Relaxed crystal structures

Sc3TlN (Pm-3m), relaxed in r2SCAN:
{"group": "Pm-3m", "cell": {"a": 4.452}, "sites": [["Sc", "3c", 0, 0.5, 0.5], ["Tl", "1a", 0, 0, 0], ["N", "1b", 0.5, 0.5, 0.5]]}

ScZr3N4 (Pm-3m), relaxed in r2SCAN:
{"group": "Pm-3m", "cell": {"a": 4.563}, "sites": [["Sc", "1a", 0, 0, 0], ["Zr", "3c", 0, 0.5, 0.5], ["N", "1b", 0.5, 0.5, 0.5], ["N", "3d", 0.5, 0, 0]]}

ScMoN2 (P63/mmc), relaxed in r2SCAN:
{"group": "P6_3/mmc", "cell": {"a": 3.028, "c": 10.52}, "sites": [["Sc", "2a", 0, 0, 0], ["Mo", "2d", "1/3", "2/3", 0.75], ["N", "4f", "1/3", "2/3", 0.1247]]}

ScTi3N4 (Pm-3m), relaxed in r2SCAN:
{"group": "Pm-3m", "cell": {"a": 4.293}, "sites": [["Sc", "1a", 0, 0, 0], ["Ti", "3c", 0, 0.5, 0.5], ["N", "1b", 0.5, 0.5, 0.5], ["N", "3d", 0.5, 0, 0]]}

ScTi3N4 (I4/mmm), relaxed in r2SCAN:
{"group": "I4/mmm", "cell": {"a": 4.295, "c": 8.575}, "sites": [["Sc", "2a", 0, 0, 0], ["Ti", "2b", 0, 0, 0.5], ["Ti", "4d", 0, 0.5, 0.25], ["N", "4c", 0, 0.5, 0], ["N", "4e", 0, 0, 0.2527]]}

CaSc3N4 (Pm-3m), relaxed in r2SCAN:
{"group": "Pm-3m", "cell": {"a": 4.592}, "sites": [["Ca", "1a", 0, 0, 0], ["Sc", "3c", 0, 0.5, 0.5], ["N", "1b", 0.5, 0.5, 0.5], ["N", "3d", 0.5, 0, 0]]}

Sc3TlB (Pm-3m), relaxed in r2SCAN:
{"group": "Pm-3m", "cell": {"a": 4.675}, "sites": [["Sc", "3c", 0, 0.5, 0.5], ["Tl", "1a", 0, 0, 0], ["B", "1b", 0.5, 0.5, 0.5]]}

La6ScTl (Fm-3m), relaxed in r2SCAN:
{"group": "Fm-3m", "cell": {"a": 10.206}, "sites": [["Tl", "4a", 0, 0, 0], ["Sc", "4b", 0.5, 0.5, 0.5], ["La", "24d", 0, 0.25, 0.25]]}

La5ScTl2 (P4/mmm), relaxed in r2SCAN:
{"group": "P4/mmm", "cell": {"a": 4.944, "c": 10.198}, "sites": [["Tl", "1a", 0, 0, 0], ["Tl", "1b", 0, 0, 0.5], ["Sc", "1c", 0.5, 0.5, 0], ["La", "1d", 0.5, 0.5, 0.5], ["La", "4i", 0, 0.5, 0.2417]]}

Ca3TlN (Pm-3m), relaxed in PBE:
{"group": "Pm-3m", "cell": {"a": 4.947}, "sites": [["Ca", "3c", 0, 0.5, 0.5], ["Tl", "1a", 0, 0, 0], ["N", "1b", 0.5, 0.5, 0.5]]}
